Relaxed surfaces of In3S2Se2 (R-3m)

Miller indices refer to the conventional cell with roughly a = 3.9 Å, c = 37.5 Å. A slab's termination, or an adsorbate's site, needn't be the most stable one. Unless it was free, the lattice is the bulk crystal's, which may come from another functional.

A (10-11) slab (24 In, 16 S and 16 Se atoms), relaxed in r2SCAN+rVV10:
56
Lattice="7.8401 0 0 -1.96 12.5152 0 0 0 27.8638" pbc="T T F"
In 5.8 12.036 6.993
Se 1.255 8.515 7.093
Se 5.176 8.896 7.082
S 5.964 1.531 8.378
S 2.008 1.566 8.361
In -0.674 8.833 8.678
In 3.175 8.964 8.668
In 0.058 3.09 9.26
In 3.95 3.094 9.251
Se 5.918 4.828 9.838
S 5.994 11.185 9.84
Se 1.994 4.851 9.881
S 2.056 11.134 9.899
In 2.02 0.216 10.56
In 5.927 0.202 10.587
Se 3.781 8.03 11.011
Se -0.181 8.014 11.071
S 0.052 1.912 11.61
S 3.975 1.89 11.586
In 1.828 9.556 11.993
In 5.733 9.587 12.034
In 2.005 3.907 12.405
In 5.931 3.898 12.387
S -0.007 11.486 13.019
S 3.952 11.492 13.03
Se 3.982 5.321 13.428
Se 0.049 5.312 13.46
In 0.009 0.624 13.938
In 3.911 0.603 13.926
Se 1.911 8.431 14.403
Se 5.818 8.422 14.436
S 1.967 2.257 14.845
S 5.849 2.251 14.834
In -0.045 9.836 15.458
In 3.869 9.845 15.476
In 4.067 4.156 15.83
In 0.132 4.187 15.871
S 1.908 11.831 16.254
S 5.825 11.853 16.278
Se 2.141 5.729 16.793
Se 6.019 5.713 16.853
In 1.9 1.011 17.304
In 5.833 1.026 17.277
S -0.096 2.609 17.965
S 3.806 2.558 18.024
Se -0.034 8.892 17.983
Se 3.882 8.916 18.026
In 5.85 10.649 18.613
In 1.902 10.653 18.604
In 6.625 4.779 19.196
In 2.634 4.91 19.185
S -0.048 12.177 19.503
S 3.836 12.212 19.486
Se 4.624 4.847 20.782
Se 0.705 5.228 20.771
In 4 1.707 20.871

A (10-14) slab (24 In, 16 S and 16 Se atoms), relaxed in r2SCAN+rVV10:
56
Lattice="7.8401 0 0 0 13.2604 0 0 0 27.1038" pbc="T T F"
In 0 12.9 7.176
S 1.933 1.893 7.924
S 5.907 1.893 7.924
Se 0 9.59 7.995
Se 3.92 9.075 8.127
In 0 3.607 8.447
In 3.92 3.612 8.427
Se 1.956 5.446 8.6
Se 5.884 5.446 8.6
In 1.995 9.842 9.536
In 5.845 9.842 9.536
S 3.92 12.628 10.089
S 0 12.72 10.072
In 1.993 1.065 10.372
In 5.847 1.065 10.372
S 0 3.017 10.991
S 3.92 2.983 10.965
In 1.95 5.105 11.277
In 5.89 5.105 11.277
Se 3.92 6.739 11.915
Se 0 6.753 11.937
Se 1.945 9.947 12.074
Se 5.895 9.947 12.074
In 3.92 11.711 12.521
In 0 11.733 12.558
S 1.951 0.493 13.073
S 5.89 0.493 13.073
In 0 2.322 13.549
In 3.92 2.313 13.555
S 1.969 4.143 14.031
S 5.871 4.143 14.031
In 3.92 6.163 14.546
In 0 6.185 14.583
Se 1.975 7.949 15.03
Se 5.865 7.949 15.03
Se 3.92 11.143 15.167
Se 0 11.157 15.189
In 1.97 12.791 15.826
In 5.87 12.791 15.826
S 3.92 1.618 16.113
S 0 1.652 16.139
In 1.927 3.57 16.732
In 5.913 3.57 16.732
S 3.92 5.176 17.032
S 0 5.268 17.015
In 1.925 8.054 17.568
In 5.915 8.054 17.568
Se 1.964 12.449 18.503
Se 5.877 12.449 18.503
In 0 1.024 18.677
In 3.92 1.028 18.657
Se 0 8.82 18.977
Se 3.92 8.305 19.109
S 1.987 2.743 19.179
S 5.854 2.743 19.179
In 3.92 4.996 19.927

A (10-17) slab (24 In, 16 S and 16 Se atoms), relaxed in r2SCAN+rVV10 with the first 14 atoms held:
56
Lattice="7.8401 0 0 -1.96 14.7681 0 0 0 25.8007" pbc="T T F"
Se 0 12.629 12.552
Se 3.92 12.629 12.552
S 1.96 1.748 12.763
S 5.88 1.748 12.763
In 1.96 14.364 12.79
In 5.88 14.364 12.79
In 0 3.642 12.9
In 3.92 3.642 12.9
S 1.96 5.536 13.038
S 5.88 5.536 13.038
In 0 7.688 13.01
In 3.92 7.688 13.01
Se 1.96 9.423 13.249
Se 5.88 9.423 13.249
In 5.863 14.4 7.166
Se 5.914 5.626 7.397
Se 1.994 5.659 7.407
S 2.039 2.044 7.479
S 6.004 2.021 7.495
In 0.067 3.816 7.634
In 3.963 3.814 7.619
Se 5.32 11.544 8.656
Se 1.441 11.143 8.876
In 2.066 1.774 10.042
In 3.323 12.361 10.028
S 4.075 0.041 10.14
S 0.16 0.081 10.074
In 5.965 1.767 10.06
In 1.961 5.926 10.084
In 5.889 5.912 10.082
In -0.507 12.208 10.055
S 3.999 3.751 10.234
S 0.071 3.78 10.251
Se 3.93 7.661 10.346
Se 0.001 7.668 10.35
Se 1.959 14.384 15.45
Se 5.87 14.39 15.454
S -0.079 3.532 15.566
S 3.849 3.504 15.55
In 1.959 1.358 15.716
In 5.871 1.372 15.719
In 5.795 5.517 15.741
S -0.155 7.242 15.661
S 3.76 7.203 15.727
In 2.467 9.844 15.746
In 1.854 5.51 15.758
In 6.477 9.691 15.772
Se 0.519 10.909 16.924
Se 4.48 10.508 17.145
In -0.043 3.469 18.182
In 3.853 3.467 18.167
S 1.881 5.239 18.322
S 5.756 5.263 18.305
Se 1.926 1.625 18.393
Se 5.846 1.658 18.404
In 3.937 7.652 18.635

A (21-31) slab (27 In, 18 S and 18 Se atoms), relaxed in r2SCAN+rVV10 with the first 23 atoms held:
63
Lattice="10.3715 0 0 2.2225 12.4713 0 0 0 25.7205" pbc="T T F"
Se 9.631 4.821 10.856
In 9.631 0.132 11.017
Se 1.482 7.914 11.178
S 1.482 1.671 11.392
In 3.704 9.264 11.56
In 3.704 3.515 11.757
S 5.927 11.109 11.924
Se 5.927 4.865 12.139
In 5.927 0.176 12.3
Se 8.149 7.958 12.46
S 8.149 1.715 12.675
In 10.371 9.308 12.842
In 10.371 3.559 13.039
S 2.222 11.153 13.207
Se 2.222 4.909 13.421
In 2.222 0.22 13.582
Se 4.445 8.002 13.743
S 4.445 1.759 13.957
In 6.667 9.352 14.124
In 6.667 3.603 14.322
S 8.89 11.197 14.489
Se 8.89 4.953 14.703
In 8.89 0.264 14.864
Se 2.462 8.606 6.718
In 12.266 12.397 7.074
S 2.314 1.766 7.73
Se 6.575 4.161 7.806
In 9.17 11.356 7.907
Se 8.888 8.431 8.127
In 4.454 9.365 8.104
S 6.401 10.972 8.151
In 4.291 3.258 8.285
In 11.327 8.61 8.783
S 9.085 1.676 9.016
In 0.785 3.16 9.385
S 3.018 11.065 9.524
Se 2.786 4.915 9.587
In 2.97 0.139 9.692
Se 5.255 7.754 9.933
In 7.38 3.561 10.238
In 7.46 9.268 10.248
S 5.018 1.68 10.296
S 9.62 11.1 10.794
S 0.731 1.783 14.986
Se 11.125 8.019 15.103
In 2.952 9.4 15.575
S 5.352 11.237 15.584
In 2.819 3.693 15.787
Se 5.113 5.132 15.905
In 5.177 0.363 16.211
S 7.308 1.844 16.196
Se 7.569 7.93 16.268
In 9.58 9.715 16.5
S 11.693 11.231 16.799
In 9.495 4.359 17.145
In 6.171 9.625 17.583
S 3.929 2.018 17.662
In 5.929 3.513 17.74
Se 1.499 4.813 17.724
Se 3.791 9.04 18.128
S 8.081 11.136 18.11
In 3.56 12.176 18.145
Se 7.889 4.291 19.121

A (2 1 -3 13) slab (30 In, 20 S and 20 Se atoms), relaxed in r2SCAN+rVV10 with the first 24 atoms held:
70
Lattice="10.3715 0 0 -2.2225 13.6479 0 0 0 26.3659" pbc="T T F"
S 5.186 2.612 11.195
In 2.963 1.046 11.425
S -1.482 13.127 11.656
Se 5.927 6.376 11.857
In 3.704 4.981 12.011
In 6.667 11.28 12.011
Se 4.445 9.886 12.165
S 1.482 3.135 12.366
In 9.631 1.568 12.597
S 7.408 0.001 12.828
Se 2.222 6.899 13.029
In 0 5.504 13.183
In 2.963 11.803 13.183
Se 0.741 10.408 13.337
S 8.149 3.658 13.538
In 5.927 2.091 13.769
S 3.704 0.524 13.999
Se 8.89 7.422 14.201
In 6.667 6.027 14.355
In -0.741 12.326 14.355
Se 7.408 10.931 14.509
S 4.445 4.181 14.71
In 2.222 2.614 14.941
S 0 1.047 15.171
Se -0.111 3.593 6.841
In 1.736 11.909 7.639
In 8.022 2.876 7.741
S 6.062 1.291 7.808
Se 5.569 8.788 7.785
Se 6.553 4.953 8.258
S -0.96 11.577 8.28
In 10.302 0.269 8.382
In 7.476 10.13 8.705
In 4.548 3.224 8.759
S 2.328 1.746 9.042
Se 1.685 9.367 9.121
In 0.858 3.93 9.242
Se 3.055 5.35 9.387
In 4.135 9.915 9.599
S 5.765 12.056 9.578
In 6.634 0.503 10.243
S 8.637 2.267 10.244
Se -0.573 5.774 10.576
In 0.081 10.743 10.744
S 2.232 12.751 10.718
In 7.478 4.585 10.751
Se 8.225 9.305 11.046
Se 5.109 8.002 15.32
S 0.731 4.556 15.647
In 2.883 6.565 15.622
In 5.857 12.722 15.615
Se 3.537 11.533 15.79
S 6.92 1.393 16.122
In 8.923 3.157 16.123
S 7.57 5.251 16.788
In -1.172 7.392 16.767
Se -0.091 11.957 16.979
In 2.105 13.377 17.124
Se 1.278 7.941 17.245
S 2.858 1.913 17.324
In 0.637 0.435 17.607
In 5.859 7.177 17.661
In 5.255 3.39 17.984
S 3.923 5.73 18.086
Se 6.782 12.355 18.108
In 7.536 0.783 18.625
S 9.495 2.368 18.558
Se 7.766 8.519 18.58
In 1.228 5.398 18.727
Se 5.297 0.066 19.525

A (10-11) slab (12 In, 8 S and 8 Se atoms), relaxed in r2SCAN+rVV10 with the first 10 atoms held:
28
Lattice="3.92 0 0 -1.96 12.5152 0 0 0 27.4396" pbc="T T F"
S 0 1.928 11.54
In 1.96 9.582 11.981
In 1.96 3.854 12.501
S 0 11.508 12.943
Se 0 5.287 13.508
In 0 0.614 13.932
Se 1.96 8.456 14.356
S 1.96 2.235 14.921
In 0 9.889 15.362
In 0 4.161 15.882
Se 1.96 8.773 6.98
In 1.96 12.187 7.038
S 1.96 1.639 8.291
In 0 8.947 8.597
In 0 3.216 9.289
S 1.96 11.228 9.736
Se 1.96 4.904 9.922
In 1.96 0.26 10.551
Se 0 8.044 10.982
S 1.96 11.82 16.184
Se 1.96 5.775 16.723
In 1.96 1.114 17.416
Se 0 8.887 17.857
S 0 2.646 17.973
In 1.96 10.639 18.533
In 1.96 5.372 19.241
S 0 12.121 19.426
Se 0 5.572 20.777

A (21-34) slab (27 In, 18 S and 18 Se atoms), relaxed in r2SCAN+rVV10 with the first 23 atoms held:
63
Lattice="10.3715 0 0 -1.4816 12.5808 0 0 0 25.5646" pbc="T T F"
In 0 0 10.767
S 2.222 1.569 10.984
In 4.445 3.441 11.158
Se 6.667 4.823 11.4
Se 8.89 7.932 11.405
In 0.741 9.314 11.647
S 2.963 11.186 11.822
In 6.667 0.174 12.038
S 8.89 1.743 12.255
In 0.741 3.615 12.43
Se 2.963 4.997 12.672
Se 5.186 8.107 12.677
In 7.408 9.489 12.919
S -0.741 11.361 13.093
In 2.963 0.349 13.31
S 5.186 1.918 13.526
In 7.408 3.79 13.701
Se 9.631 5.172 13.943
Se 1.482 8.281 13.948
In 3.704 9.663 14.19
S 5.927 11.535 14.365
In 9.631 0.523 14.581
S 1.482 2.092 14.797
Se -0.458 8.099 6.947
Se 7.333 3.311 7.143
S 3.035 1.259 7.381
In 7.565 0.192 7.462
In 4.949 2.811 7.751
In 1.479 9.062 8.239
S 3.479 10.555 8.153
Se 5.91 7.764 8.389
S 9.801 1.293 8.688
In 1.542 2.845 8.832
Se 3.563 4.637 8.884
In 8.295 8.234 8.908
In 2.232 12.339 9.441
S 0.096 10.875 9.601
In 8.156 3.221 9.728
S 5.767 1.413 9.906
Se -0.024 4.665 10.034
Se 2.295 7.665 10.248
In 4.6 9.094 10.2
S 6.67 11.062 10.794
In 3.628 3.929 15.023
Se 5.864 5.432 15.142
Se 8.194 8.461 15.312
S 2.388 11.633 15.459
In 0.053 9.816 15.72
In 5.909 0.659 15.906
S 8.066 2.189 15.9
In -0.166 4.868 16.405
Se 4.615 8.496 16.478
In 6.628 10.263 16.526
S 8.698 11.796 16.735
Se 2.269 5.066 17.046
In 6.675 4.035 17.135
S 4.704 2.456 17.266
In 1.924 2.188 17.624
In 3.124 10.272 17.616
S 5.094 11.818 18.018
Se 0.84 9.433 18.197
Se 8.659 4.963 18.433
In 9.229 1.163 18.476

A (2 1 -3 10) slab (27 In, 18 S and 18 Se atoms), relaxed in r2SCAN+rVV10 with the first 21 atoms held:
63
Lattice="10.3715 0 0 1.4816 13.1774 0 0 0 24.6679" pbc="T T F"
In 7.408 4.285 10.84
Se 9.631 5.687 10.811
S 5.186 2.414 11.03
In 2.963 0.833 11.12
S 2.222 12.429 11.211
Se 8.149 9.156 11.43
In 10.371 10.559 11.4
Se 5.927 6.104 12.025
In 3.704 4.701 12.054
S 1.482 2.831 12.244
In 9.631 1.249 12.334
S 8.89 12.846 12.424
Se 4.445 9.572 12.643
In 6.667 10.975 12.614
Se 2.222 6.52 13.238
In 10.371 5.118 13.267
In 5.927 1.666 13.548
S 8.149 3.247 13.457
S 3.704 0.085 13.638
In 2.963 11.392 13.828
Se 11.112 9.989 13.857
Se 10.242 3.795 6.852
Se 9.319 8.351 7.014
In 5.448 11.585 7.085
S 6.069 1.392 7.554
In 7.985 3.018 7.623
S 2.767 11.126 7.678
In 11.201 9.666 8.018
In 10.35 0.301 8.054
Se 5.416 8.928 8.33
Se 6.489 4.994 8.379
In 4.493 3.218 8.646
S 2.326 1.76 8.821
In 7.87 9.368 8.878
S 9.496 11.522 9.045
In 0.752 3.959 9.315
Se 3.001 5.289 9.509
In 6.66 0.376 9.905
S 8.671 2.131 10.032
In 3.798 10.125 10.075
Se 1.576 8.679 10.297
S 5.942 12.148 10.265
S 4.43 3.528 14.403
Se 8.795 6.997 14.371
S 0.219 0.368 14.636
In 6.573 5.551 14.593
In 2.23 2.123 14.762
Se 7.37 10.387 15.159
In 9.62 11.717 15.353
S 0.875 4.154 15.623
S 6.564 0.739 15.846
In 2.501 6.308 15.79
In 5.879 12.458 16.022
Se 4.955 6.748 16.337
Se 3.882 10.682 16.289
In 8.912 2.198 16.614
In 9.542 6.01 16.65
S 7.604 4.55 16.989
In 2.386 12.659 17.044
S 2.821 1.107 17.114
In 4.924 4.091 17.583
Se 1.053 7.325 17.654
Se 10.501 11.881 17.816

A (21-37) slab (27 In, 18 S and 18 Se atoms), relaxed in r2SCAN+rVV10 with the first 21 atoms held:
63
Lattice="10.3715 0 0 -5.1857 12.8185 0 0 0 24.6246" pbc="T T F"
Se -0.741 7.057 10.913
In 1.482 8.457 11.017
S 3.704 10.337 11.005
S 2.963 0.683 11.124
In 5.186 2.564 11.113
In -4.445 11.919 11.065
Se 7.408 3.963 11.216
Se 5.927 7.357 12.161
In -2.222 8.756 12.264
S 0 10.637 12.253
In 2.222 12.219 12.312
S 9.631 0.983 12.372
In 1.482 2.863 12.36
Se 3.704 4.263 12.464
Se 2.222 7.657 13.408
In 4.445 9.056 13.512
S -3.704 10.936 13.5
S 5.927 1.283 13.62
In 8.149 3.163 13.608
In -1.482 12.519 13.56
Se 0 4.562 13.712
Se 0.432 6.705 6.43
In -3.43 9.833 6.773
Se 8.021 2.466 7.104
S 4.264 9.371 7.375
In 2.319 7.892 7.575
S -1.336 12.78 7.566
In 5.776 1.564 7.776
Se 6.906 7.089 7.818
In 2.95 11.68 7.948
In -1.015 7.519 8.397
Se 4.273 3.461 8.703
In 2.267 1.696 8.817
S 0.617 9.64 8.763
S 0.109 0.227 8.857
In 8.893 2.361 9.574
In 5.295 8.155 9.657
Se 3.064 6.7 9.752
In -0.748 11.575 9.815
Se 0.765 3.673 9.886
S -2.947 10.139 10.042
S 6.458 0.493 10.108
S 3.173 11.126 14.517
S 2.206 1.48 14.583
Se -1.506 7.947 14.739
In 0.007 0.044 14.809
Se 6.566 4.919 14.872
In 4.335 3.465 14.967
In 0.738 9.259 15.051
In -3.008 9.924 15.807
S -0.85 11.393 15.768
S 9.014 1.979 15.861
Se 5.357 8.159 15.922
In 0.274 4.101 16.227
In 1.495 12.758 16.676
Se 2.725 4.531 16.807
In 3.855 10.055 16.848
In 7.312 3.728 17.049
S -4.591 11.658 17.059
S 5.367 2.249 17.25
Se 1.609 9.154 17.521
In 2.689 1.787 17.852
Se -1.173 4.915 18.195

A (21-34) slab (27 In, 18 S and 18 Se atoms), relaxed in r2SCAN+rVV10 with the first 23 atoms held:
63
Lattice="10.3715 0 0 -1.4816 12.5808 0 0 0 25.776" pbc="T T F"
Se 0 4.648 10.979
Se 2.222 7.758 10.984
In 4.445 9.14 11.226
S 6.667 11.012 11.4
In 0 0 11.617
S 2.222 1.569 11.833
In 4.445 3.441 12.008
Se 6.667 4.823 12.25
Se 8.89 7.932 12.255
In 0.741 9.314 12.497
S 2.963 11.186 12.672
In 6.667 0.174 12.888
S 8.89 1.743 13.104
In 0.741 3.615 13.279
Se 2.963 4.997 13.521
Se 5.186 8.107 13.526
In 7.408 9.489 13.768
S -0.741 11.361 13.943
In 2.963 0.349 14.159
S 5.186 1.918 14.376
In 7.408 3.79 14.55
Se 9.631 5.172 14.792
Se 1.482 8.281 14.797
Se 3.388 7.882 6.467
In -0.457 10.965 7.198
S 7.236 10.375 7.73
In 5.291 8.885 7.75
Se -0.486 8.095 7.897
Se 7.276 3.748 8.023
S 3.124 1.2 8.226
In 7.393 0.028 8.549
In 1.959 8.466 8.527
In 5.024 2.794 8.587
S 3.601 10.534 9.111
S 9.752 1.34 9.52
In 1.515 2.805 9.652
Se 3.499 4.577 9.701
Se 6.017 7.461 9.787
In 8.252 8.918 9.835
In 2.219 12.36 10.342
S 0.025 10.911 10.424
In 8.141 3.362 10.473
S 5.728 1.491 10.803
S 6.125 11.439 14.973
In 3.712 9.567 15.303
In 9.634 0.569 15.434
S 1.456 2.019 15.352
In 3.602 4.012 15.941
Se 5.836 5.469 15.989
Se 8.354 8.353 16.075
In -0.033 10.125 16.124
S 2.102 11.59 16.256
S 8.252 2.396 16.665
In 5.942 0.321 17.227
In -0.478 4.464 17.249
In 6.829 10.135 17.189
S 8.729 11.73 17.55
Se 4.577 9.182 17.753
Se 1.968 4.835 17.879
S 4.617 2.554 18.046
In 6.563 4.045 18.026
In 1.938 1.965 18.579
Se 8.465 5.047 19.309
